Relaxed structures from a DFT study of Fe on Co's site at the basal ⟨a⟩ edge dislocation in Co (P63/mmc)

They can include metastable forms and reference structures, such as a clean host or a free molecule. Learned potentials proposed many of the starting structures, and made any amorphous part.

The defect in the dipole's cell (Co743Fe, net moment 1235.9 μB), relaxed in RPBE with the first 500 atoms held:
744
Lattice="39.1538 0 0 0.0682 24.4975 2.1788 0 0 8.7151" pbc="T T T"
Co 9.427 5.296 0.511
Co 12.111 5.293 0.528
Co 4.012 5.225 0.642
Co 6.728 5.303 0.561
Co 14.832 5.261 0.603
Co 19.924 0.987 0.742
Co 38.115 0.956 0.746
Co 1.569 1.085 0.725
Co 17.309 1.12 0.718
Co 4.181 1.202 0.7
Co 14.694 1.227 0.691
Co 6.795 1.272 0.68
Co 9.428 1.291 0.673
Co 12.07 1.279 0.676
Co 25.227 4.828 0.71
Co 27.77 4.785 0.712
Co 30.311 4.782 0.713
Co 32.853 4.818 0.712
Co 22.678 4.904 0.705
Co 35.397 4.888 0.71
Co 20.113 5.01 0.694
Co 37.952 4.985 0.704
Co 1.378 5.101 0.686
Co 17.511 5.135 0.667
Co 27.724 0.73 0.791
Co 30.327 0.726 0.792
Co 25.126 0.775 0.777
Co 32.924 0.762 0.779
Co 35.516 0.841 0.763
Co 22.529 0.862 0.76
Co 5.88 9.446 0.857
Co 10.704 9.447 0.927
Co 8.297 9.457 0.914
Co 13.114 9.45 0.887
Co 8.098 3.301 1.234
Co 10.758 3.294 1.22
Co 2.815 3.167 1.345
Co 16.056 3.208 1.316
Co 5.452 3.277 1.287
Co 13.414 3.287 1.257
Co 29.032 2.748 1.447
Co 23.881 2.838 1.432
Co 26.457 2.773 1.443
Co 31.605 2.765 1.446
Co 34.178 2.823 1.438
Co 21.295 2.939 1.408
Co 36.756 2.914 1.421
Co 0.197 3.033 1.391
Co 18.688 3.068 1.37
Co 31.555 6.834 1.409
Co 34.058 6.886 1.416
Co 36.555 6.968 1.428
Co 39.034 7.077 1.449
Co 36.426 11.074 1.426
Co 36.335 15.195 1.408
Co 19.091 7.109 1.463
Co 2.326 7.209 1.496
Co 16.668 7.256 1.538
Co 38.873 11.199 1.466
Co 2.159 11.333 1.507
Co 38.774 15.333 1.453
Co 2.073 15.455 1.482
Co 4.541 15.55 1.504
Co 7.018 15.61 1.521
Co 9.498 15.634 1.53
Co 11.977 15.621 1.527
Co 14.454 15.571 1.511
Co 4.726 7.351 1.606
Co 4.603 11.448 1.552
Co 7.053 11.51 1.598
Co 9.497 11.519 1.625
Co 11.937 11.513 1.614
Co 14.385 11.471 1.573
Co 7.105 7.394 1.748
Co 14.284 7.38 1.679
Co 9.499 7.357 1.81
Co 11.901 7.366 1.789
Co 8.084 5.301 2.708
Co 10.768 5.293 2.689
Co 13.466 5.29 2.739
Co 2.685 5.163 2.847
Co 16.184 5.202 2.819
Co 5.364 5.279 2.782
Co 34.017 8.931 2.846
Co 36.408 13.135 2.837
Co 36.248 17.255 2.838
Co 23.828 0.813 2.948
Co 21.228 0.921 2.93
Co 36.815 0.895 2.934
Co 0.264 1.021 2.915
Co 2.875 1.147 2.892
Co 18.617 1.054 2.909
Co 5.487 1.244 2.867
Co 16.001 1.18 2.883
Co 8.109 1.286 2.854
Co 10.75 1.288 2.852
Co 13.384 1.26 2.861
Co 26.499 4.802 2.89
Co 29.041 4.779 2.891
Co 31.582 4.795 2.891
Co 34.124 4.849 2.89
Co 23.953 4.862 2.887
Co 36.673 4.933 2.886
Co 0.084 5.042 2.875
Co 21.398 4.954 2.88
Co 18.818 5.07 2.862
Co 36.488 9.019 2.867
Co 38.945 9.135 2.894
Co 2.234 9.27 2.934
Co 38.848 13.268 2.879
Co 2.138 13.397 2.919
Co 38.682 17.392 2.898
Co 2 17.507 2.923
Co 4.494 17.596 2.936
Co 14.507 17.618 2.94
Co 6.996 17.656 2.944
Co 9.501 17.681 2.947
Co 12.005 17.668 2.946
Co 1.774 21.559 2.94
Co 17.234 21.588 2.938
Co 4.356 21.657 2.92
Co 6.929 21.723 2.91
Co 12.077 21.736 2.91
Co 14.652 21.68 2.919
Co 9.502 21.751 2.907
Co 26.424 0.747 2.964
Co 29.026 0.724 2.973
Co 31.626 0.739 2.966
Co 34.22 0.796 2.95
Co 16.754 9.315 2.956
Co 4.665 9.403 2.997
Co 14.325 9.43 3.032
Co 4.591 13.5 2.958
Co 14.402 13.522 2.971
Co 7.047 13.562 2.987
Co 9.499 13.581 2.998
Co 11.949 13.57 2.994
Co 35.703 21.3 3.024
Co 38.328 21.434 2.974
Co 9.501 9.449 3.107
Co 7.091 9.462 3.068
Co 11.908 9.45 3.091
Co 6.774 3.299 3.437
Co 9.428 3.297 3.399
Co 12.088 3.293 3.412
Co 1.503 3.099 3.549
Co 17.375 3.14 3.523
Co 4.133 3.23 3.496
Co 14.736 3.26 3.465
Co 25.169 2.801 3.617
Co 27.744 2.755 3.625
Co 30.319 2.752 3.626
Co 32.892 2.789 3.622
Co 22.59 2.884 3.6
Co 35.466 2.864 3.609
Co 19.995 3.001 3.57
Co 38.051 2.971 3.586
Co 32.807 6.855 3.591
Co 35.308 6.923 3.6
Co 37.798 7.02 3.615
Co 1.109 7.141 3.646
Co 35.2 11.022 3.585
Co 37.65 11.134 3.625
Co 37.553 15.265 3.612
Co 0.845 15.397 3.647
Co 3.142 19.59 3.646
Co 15.861 19.616 3.647
Co 5.689 19.667 3.643
Co 8.231 19.712 3.642
Co 10.772 19.718 3.642
Co 13.314 19.685 3.644
Co 36.955 23.383 3.635
Co 0.411 23.512 3.613
Co 18.601 23.545 3.607
Co 3.012 23.633 3.595
Co 5.606 23.722 3.579
Co 13.402 23.739 3.573
Co 15.998 23.662 3.589
Co 8.2 23.768 3.565
Co 10.802 23.773 3.561
Co 17.873 7.18 3.671
Co 3.531 7.281 3.721
Co 0.939 11.266 3.665
Co 3.38 11.396 3.708
Co 15.61 11.429 3.727
Co 3.305 15.506 3.672
Co 5.779 15.585 3.692
Co 8.258 15.627 3.706
Co 10.738 15.632 3.709
Co 13.216 15.601 3.699
Co 37.147 19.369 3.677
Co 0.583 19.487 3.654
Co 31.726 23.219 3.678
Co 34.343 23.275 3.661
Co 15.473 7.331 3.782
Co 5.828 11.487 3.755
Co 8.277 11.519 3.794
Co 10.717 11.517 3.803
Co 13.16 11.499 3.775
Co 5.916 7.396 3.861
Co 13.095 7.382 3.925
Co 8.299 7.373 3.97
Co 10.701 7.354 3.988
Co 6.728 5.302 4.919
Co 9.427 5.296 4.868
Co 12.111 5.294 4.886
Co 14.694 1.227 5.049
Co 6.795 1.272 5.037
Co 9.428 1.291 5.031
Co 12.07 1.279 5.034
Co 1.378 5.101 5.043
Co 17.511 5.135 5.024
Co 4.011 5.226 4.999
Co 14.831 5.261 4.96
Co 35.254 8.971 5.035
Co 37.628 13.2 5.037
Co 27.724 0.73 5.149
Co 25.126 0.775 5.135
Co 32.924 0.762 5.137
Co 35.516 0.841 5.121
Co 22.529 0.862 5.118
Co 19.924 0.987 5.099
Co 38.115 0.956 5.104
Co 1.569 1.085 5.083
Co 17.309 1.12 5.075
Co 4.181 1.202 5.058
Co 25.227 4.828 5.067
Co 27.77 4.785 5.07
Co 30.311 4.782 5.07
Co 32.853 4.818 5.07
Co 22.678 4.904 5.063
Co 35.397 4.888 5.068
Co 20.113 5.01 5.052
Co 37.952 4.985 5.061
Co 37.719 9.074 5.058
Co 1.014 9.201 5.09
Co 3.45 9.34 5.14
Co 0.915 13.334 5.078
Co 3.363 13.453 5.117
Co 37.459 17.326 5.054
Co 0.76 17.452 5.092
Co 3.245 17.555 5.109
Co 5.744 17.63 5.119
Co 13.257 17.647 5.123
Co 8.248 17.673 5.125
Co 10.753 17.679 5.126
Co 0.477 21.499 5.134
Co 3.067 21.612 5.108
Co 15.941 21.639 5.106
Co 5.642 21.695 5.093
Co 8.215 21.742 5.087
Co 10.789 21.749 5.087
Co 13.364 21.713 5.092
Co 30.327 0.726 5.15
Co 5.88 9.446 5.214
Co 15.539 9.382 5.171
Co 13.114 9.45 5.245
Co 5.819 13.536 5.153
Co 8.274 13.576 5.174
Co 10.724 13.579 5.176
Co 13.175 13.552 5.164
Co 34.384 21.243 5.232
Co 37.018 21.367 5.176
Co 10.704 9.447 5.285
Co 8.297 9.457 5.272
Co 5.452 3.278 5.645
Co 8.099 3.301 5.591
Co 10.759 3.294 5.577
Co 13.414 3.287 5.615
Co 0.197 3.033 5.748
Co 18.688 3.068 5.727
Co 2.815 3.167 5.703
Co 16.056 3.208 5.674
Co 6.902 23.75 5.75
Co 9.5 23.775 5.739
Co 12.103 23.761 5.744
Co 29.031 2.748 5.805
Co 23.881 2.838 5.789
Co 26.457 2.773 5.801
Co 31.605 2.765 5.803
Co 34.178 2.823 5.795
Co 21.295 2.939 5.766
Co 36.756 2.914 5.778
Co 31.555 6.834 5.767
Co 34.058 6.886 5.774
Co 36.555 6.968 5.786
Co 19.091 7.109 5.82
Co 39.034 7.077 5.806
Co 36.426 11.074 5.784
Co 38.873 11.199 5.823
Co 36.335 15.195 5.766
Co 38.774 15.333 5.81
Co 2.073 15.455 5.839
Co 38.447 19.429 5.842
Co 1.865 19.542 5.828
Co 4.416 19.633 5.823
Co 6.96 19.694 5.821
Co 9.501 19.72 5.82
Co 12.043 19.706 5.822
Co 14.587 19.655 5.824
Co 33.036 23.24 5.85
Co 35.649 23.324 5.827
Co 38.261 23.447 5.803
Co 19.906 23.478 5.797
Co 1.712 23.575 5.783
Co 17.298 23.608 5.777
Co 4.309 23.683 5.766
Co 14.7 23.706 5.76
Co 2.326 7.209 5.854
Co 16.668 7.256 5.895
Co 2.159 11.333 5.865
Co 4.603 11.448 5.91
Co 14.385 11.471 5.93
Co 4.541 15.55 5.861
Co 7.018 15.61 5.879
Co 9.498 15.634 5.888
Co 11.977 15.621 5.884
Co 14.454 15.571 5.869
Co 35.831 19.305 5.878
Co 4.726 7.352 5.964
Co 14.284 7.38 6.036
Co 7.053 11.51 5.956
Co 9.497 11.519 5.982
Co 11.937 11.513 5.972
Co 7.105 7.393 6.106
Co 11.901 7.366 6.147
Co 9.498 7.357 6.167
Co 10.768 5.293 7.047
Co 5.364 5.28 7.14
Co 8.084 5.301 7.065
Co 13.467 5.29 7.097
Co 2.875 1.147 7.249
Co 5.487 1.244 7.225
Co 16.001 1.18 7.24
Co 8.109 1.286 7.211
Co 10.75 1.288 7.21
Co 13.385 1.26 7.218
Co 26.499 4.802 7.247
Co 29.041 4.779 7.249
Co 31.582 4.795 7.249
Co 34.124 4.849 7.248
Co 23.953 4.862 7.244
Co 36.673 4.933 7.244
Co 0.084 5.042 7.233
Co 21.398 4.954 7.237
Co 18.818 5.07 7.22
Co 2.685 5.163 7.205
Co 16.184 5.202 7.176
Co 34.017 8.931 7.204
Co 36.488 9.019 7.225
Co 36.408 13.135 7.194
Co 38.848 13.268 7.237
Co 36.248 17.255 7.195
Co 26.424 0.747 7.322
Co 29.026 0.724 7.33
Co 31.626 0.739 7.323
Co 23.828 0.813 7.305
Co 34.22 0.796 7.308
Co 21.228 0.921 7.288
Co 36.815 0.895 7.292
Co 0.264 1.021 7.273
Co 18.617 1.054 7.266
Co 38.945 9.135 7.252
Co 2.234 9.27 7.291
Co 16.754 9.314 7.314
Co 2.138 13.397 7.276
Co 4.591 13.5 7.315
Co 14.402 13.522 7.328
Co 7.047 13.562 7.345
Co 38.682 17.392 7.256
Co 2 17.507 7.28
Co 4.494 17.596 7.293
Co 14.507 17.618 7.297
Co 6.996 17.656 7.302
Co 9.501 17.681 7.305
Co 12.005 17.668 7.304
Co 38.328 21.434 7.332
Co 1.774 21.558 7.298
Co 17.234 21.588 7.296
Co 4.356 21.658 7.278
Co 6.929 21.723 7.268
Co 12.077 21.736 7.267
Co 14.652 21.68 7.276
Co 9.502 21.751 7.265
Co 4.665 9.403 7.354
Co 14.325 9.43 7.389
Co 7.091 9.461 7.426
Co 11.908 9.45 7.449
Co 9.499 13.581 7.356
Co 11.949 13.57 7.351
Co 35.703 21.3 7.382
Co 9.501 9.449 7.464
Co 6.773 3.299 7.794
Co 9.428 3.296 7.756
Co 12.088 3.293 7.769
Co 14.736 3.26 7.823
Co 19.995 3.001 7.927
Co 38.051 2.971 7.944
Co 1.503 3.099 7.906
Co 17.375 3.14 7.881
Co 4.133 3.23 7.853
Co 32.807 6.855 7.948
Co 35.2 11.022 7.943
Co 5.605 23.722 7.937
Co 13.402 23.739 7.93
Co 15.998 23.662 7.947
Co 8.2 23.768 7.922
Co 10.802 23.773 7.919
Co 25.169 2.801 7.975
Co 27.744 2.755 7.982
Co 30.319 2.752 7.983
Co 32.892 2.789 7.979
Co 22.59 2.884 7.958
Co 35.466 2.864 7.967
Co 35.308 6.923 7.958
Co 37.798 7.02 7.973
Co 1.109 7.141 8.003
Co 17.873 7.18 8.028
Co 37.65 11.134 7.982
Co 0.939 11.266 8.022
Co 37.553 15.265 7.969
Co 0.845 15.397 8.005
Co 3.305 15.506 8.03
Co 5.779 15.585 8.049
Co 37.147 19.368 8.035
Co 0.583 19.487 8.012
Co 3.142 19.59 8.003
Co 15.861 19.616 8.005
Co 5.689 19.667 8
Co 8.231 19.712 7.999
Co 10.772 19.718 8
Co 13.314 19.685 8.001
Co 31.726 23.219 8.035
Co 34.343 23.275 8.018
Co 36.955 23.383 7.993
Co 0.411 23.512 7.971
Co 18.601 23.545 7.965
Co 3.012 23.633 7.953
Co 3.531 7.281 8.078
Co 15.473 7.33 8.139
Co 3.38 11.396 8.066
Co 15.61 11.429 8.085
Co 5.828 11.487 8.112
Co 13.16 11.5 8.132
Co 8.258 15.627 8.063
Co 10.738 15.632 8.067
Co 13.216 15.601 8.056
Co 5.916 7.397 8.218
Co 8.276 11.519 8.152
Co 10.717 11.517 8.16
Co 8.298 7.372 8.327
Co 10.701 7.354 8.346
Co 13.095 7.382 8.282
Co 35.254 8.971 9.392
Co 37.719 9.074 9.416
Co 1.014 9.201 9.448
Co 37.628 13.2 9.395
Co 0.915 13.334 9.435
Co 37.459 17.326 9.411
Co 0.76 17.452 9.449
Co 5.642 21.695 9.45
Co 8.215 21.742 9.444
Co 10.789 21.749 9.444
Co 13.364 21.713 9.449
Co 3.45 9.34 9.498
Co 15.539 9.382 9.529
Co 3.363 13.453 9.475
Co 5.819 13.536 9.511
Co 8.274 13.576 9.531
Co 10.724 13.579 9.534
Co 13.175 13.551 9.521
Co 3.245 17.555 9.466
Co 5.744 17.63 9.477
Co 13.257 17.647 9.48
Co 8.248 17.673 9.482
Co 10.753 17.679 9.484
Co 37.018 21.367 9.533
Co 0.477 21.499 9.492
Co 3.066 21.612 9.465
Co 15.941 21.639 9.463
Co 34.384 21.243 9.589
Co 1.712 23.575 10.14
Co 17.298 23.608 10.134
Co 4.309 23.683 10.124
Co 6.902 23.75 10.108
Co 14.7 23.706 10.117
Co 9.5 23.776 10.097
Co 12.103 23.761 10.102
Co 35.831 19.305 10.236
Co 38.447 19.429 10.2
Co 1.865 19.542 10.185
Co 4.416 19.632 10.18
Co 6.96 19.694 10.178
Co 9.501 19.72 10.178
Co 12.043 19.706 10.179
Co 14.587 19.655 10.181
Co 33.036 23.24 10.207
Co 35.649 23.324 10.184
Co 38.261 23.447 10.16
Co 19.906 23.478 10.154
Co 26.547 6.839 1.409
Co 29.05 6.817 1.407
Co 24.045 6.898 1.417
Co 21.556 6.988 1.431
Co 26.616 10.931 1.363
Co 29.065 10.917 1.357
Co 31.516 10.929 1.362
Co 24.161 10.99 1.391
Co 33.972 10.98 1.388
Co 21.711 11.097 1.435
Co 21.815 15.219 1.414
Co 19.269 11.233 1.478
Co 16.831 11.371 1.524
Co 19.377 15.363 1.458
Co 16.923 15.484 1.489
Co 29.077 17.143 2.538
Co 31.476 17.116 2.58
Co 26.679 17.16 2.567
Co 26.63 12.969 2.745
Co 29.07 12.98 2.728
Co 31.512 12.982 2.746
Co 33.856 17.12 2.71
Co 24.3 17.17 2.71
Co 24.104 8.943 2.848
Co 26.581 8.884 2.831
Co 29.06 8.863 2.823
Co 31.539 8.879 2.83
Co 24.178 13.024 2.793
Co 33.962 13.03 2.79
Co 21.737 13.158 2.842
Co 21.906 17.277 2.839
Co 21.638 9.039 2.871
Co 19.188 9.168 2.905
Co 19.298 13.3 2.887
Co 16.854 13.429 2.932
Co 19.473 17.421 2.901
Co 17 17.534 2.927
Co 22.461 21.325 3.024
Co 19.835 21.464 2.974
Co 25.1 21.228 3.083
Co 27.758 21.21 3.128
Co 30.414 21.199 3.128
Co 33.064 21.208 3.082
Co 30.28 15.046 3.43
Co 27.878 15.051 3.426
Co 27.843 10.918 3.538
Co 30.291 10.919 3.536
Co 32.691 15.042 3.479
Fe 25.466 15.058 3.492
Co 27.798 6.824 3.586
Co 30.303 6.82 3.586
Co 22.798 6.939 3.602
Co 25.295 6.863 3.591
Co 20.318 7.045 3.623
Co 32.744 10.949 3.552
Co 22.934 11.035 3.592
Co 25.388 10.958 3.556
Co 20.489 11.162 3.634
Co 23.03 15.147 3.56
Co 35.12 15.126 3.555
Co 20.599 15.292 3.617
Co 21.213 23.411 3.63
Co 18.05 11.304 3.68
Co 18.152 15.427 3.654
Co 15.69 15.532 3.68
Co 34.491 19.244 3.731
Co 23.666 19.273 3.741
Co 21.012 19.395 3.679
Co 18.421 19.517 3.656
Co 26.45 23.23 3.675
Co 29.09 23.21 3.682
Co 23.829 23.296 3.657
Co 26.391 19.222 3.807
Co 29.079 19.203 3.845
Co 31.768 19.196 3.81
Co 27.863 17.128 4.724
Co 30.274 17.136 4.727
Co 32.665 17.1 4.814
Co 25.473 17.156 4.819
Co 27.843 12.989 4.909
Co 30.288 12.978 4.911
Co 32.736 12.999 4.945
Co 25.342 8.908 5.018
Co 27.82 8.869 5.005
Co 30.298 8.868 5.004
Co 32.778 8.901 5.016
Co 22.869 8.985 5.038
Co 25.401 12.985 4.96
Co 22.961 13.101 4.995
Co 35.186 13.076 4.992
Co 20.517 13.227 5.043
Co 23.101 17.193 4.961
Co 35.047 17.182 4.961
Co 20.412 9.101 5.066
Co 17.97 9.24 5.106
Co 18.077 13.367 5.088
Co 15.629 13.481 5.131
Co 20.693 17.355 5.056
Co 18.239 17.481 5.095
Co 15.755 17.58 5.113
Co 18.531 21.529 5.132
Co 23.781 21.266 5.235
Co 21.145 21.393 5.176
Co 26.428 21.214 5.29
Co 29.085 21.203 5.313
Co 31.742 21.198 5.287
Co 26.666 15.046 5.642
Co 31.482 15.038 5.629
Co 29.074 15.051 5.6
Co 26.616 10.932 5.725
Co 29.065 10.92 5.713
Co 31.516 10.929 5.72
Co 33.972 10.98 5.746
Co 24.239 15.093 5.713
Co 33.904 15.072 5.694
Co 26.546 6.84 5.767
Co 29.05 6.817 5.765
Co 24.046 6.898 5.775
Co 21.555 6.988 5.789
Co 24.16 10.989 5.753
Co 21.712 11.1 5.791
Co 19.269 11.232 5.836
Co 21.811 15.217 5.771
Co 19.375 15.363 5.817
Co 16.923 15.484 5.846
Co 19.71 19.459 5.844
Co 17.138 19.57 5.829
Co 22.521 23.348 5.822
Co 25.138 23.256 5.847
Co 16.831 11.371 5.882
Co 22.327 19.327 5.879
Co 27.769 23.216 5.858
Co 30.41 23.209 5.859
Co 25.035 19.235 5.963
Co 27.739 19.203 6.012
Co 30.422 19.201 6.012
Co 33.131 19.203 5.951
Co 26.674 17.122 6.939
Co 29.075 17.146 6.894
Co 31.475 17.116 6.937
Co 26.628 12.99 7.109
Co 29.069 12.98 7.085
Co 31.512 12.982 7.103
Co 33.962 13.03 7.147
Co 24.295 17.148 7.07
Co 33.856 17.12 7.067
Co 24.104 8.943 7.207
Co 26.58 8.885 7.19
Co 29.059 8.865 7.181
Co 31.538 8.88 7.187
Co 21.639 9.041 7.229
Co 24.179 13.044 7.154
Co 21.737 13.158 7.2
Co 19.298 13.299 7.245
Co 21.905 17.28 7.197
Co 19.189 9.168 7.262
Co 16.854 13.429 7.289
Co 19.472 17.421 7.259
Co 17 17.534 7.284
Co 19.835 21.464 7.331
Co 25.103 21.227 7.446
Co 33.065 21.208 7.439
Co 22.46 21.324 7.381
Co 27.754 21.204 7.485
Co 30.416 21.201 7.484
Co 30.277 15.046 7.787
Co 32.691 15.042 7.836
Co 25.457 15.055 7.842
Co 27.871 15.051 7.79
Co 27.798 6.823 7.944
Co 30.302 6.821 7.944
Co 25.295 6.863 7.948
Co 27.841 10.922 7.895
Co 30.29 10.919 7.893
Co 32.744 10.949 7.909
Co 22.935 11.04 7.95
Co 25.388 10.961 7.914
Co 23.031 15.149 7.917
Co 35.119 15.126 7.912
Co 22.798 6.939 7.959
Co 20.319 7.046 7.98
Co 20.489 11.163 7.992
Co 18.05 11.303 8.037
Co 20.597 15.293 7.975
Co 18.152 15.427 8.012
Co 15.69 15.532 8.037
Co 21.011 19.396 8.037
Co 18.421 19.517 8.014
Co 26.451 23.23 8.032
Co 29.089 23.209 8.038
Co 23.828 23.295 8.014
Co 21.213 23.41 7.988
Co 34.491 19.244 8.089
Co 23.665 19.269 8.093
Co 26.394 19.205 8.17
Co 29.082 19.206 8.199
Co 31.77 19.195 8.167
Co 27.877 17.145 9.082
Co 30.28 17.136 9.084
Co 25.485 17.11 9.174
Co 32.667 17.1 9.171
Co 25.404 13.015 9.311
Co 27.851 12.983 9.271
Co 30.29 12.978 9.268
Co 32.737 12.999 9.302
Co 35.186 13.076 9.35
Co 23.104 17.203 9.32
Co 35.048 17.182 9.318
Co 25.341 8.908 9.375
Co 27.821 8.869 9.362
Co 30.299 8.868 9.361
Co 32.778 8.901 9.373
Co 22.869 8.986 9.396
Co 20.411 9.101 9.423
Co 22.956 13.097 9.356
Co 20.517 13.228 9.401
Co 18.077 13.367 9.446
Co 20.695 17.354 9.414
Co 17.97 9.24 9.464
Co 15.629 13.481 9.489
Co 18.24 17.482 9.453
Co 15.755 17.58 9.471
Co 21.145 21.394 9.534
Co 18.531 21.529 9.49
Co 26.428 21.211 9.646
Co 31.742 21.197 9.645
Co 23.779 21.267 9.59
Co 29.088 21.207 9.669
Co 31.483 15.038 9.985
Co 26.672 15.056 9.978
Co 29.078 15.052 9.958
Co 24.246 15.093 10.053
Co 33.904 15.072 10.052
Co 22.33 19.33 10.24
Co 19.711 19.459 10.201
Co 17.139 19.57 10.187
Co 27.768 23.215 10.215
Co 30.41 23.21 10.217
Co 22.521 23.348 10.18
Co 25.138 23.256 10.204
Co 25.032 19.231 10.303
Co 33.13 19.203 10.309
Co 27.746 19.213 10.369
Co 30.422 19.2 10.371
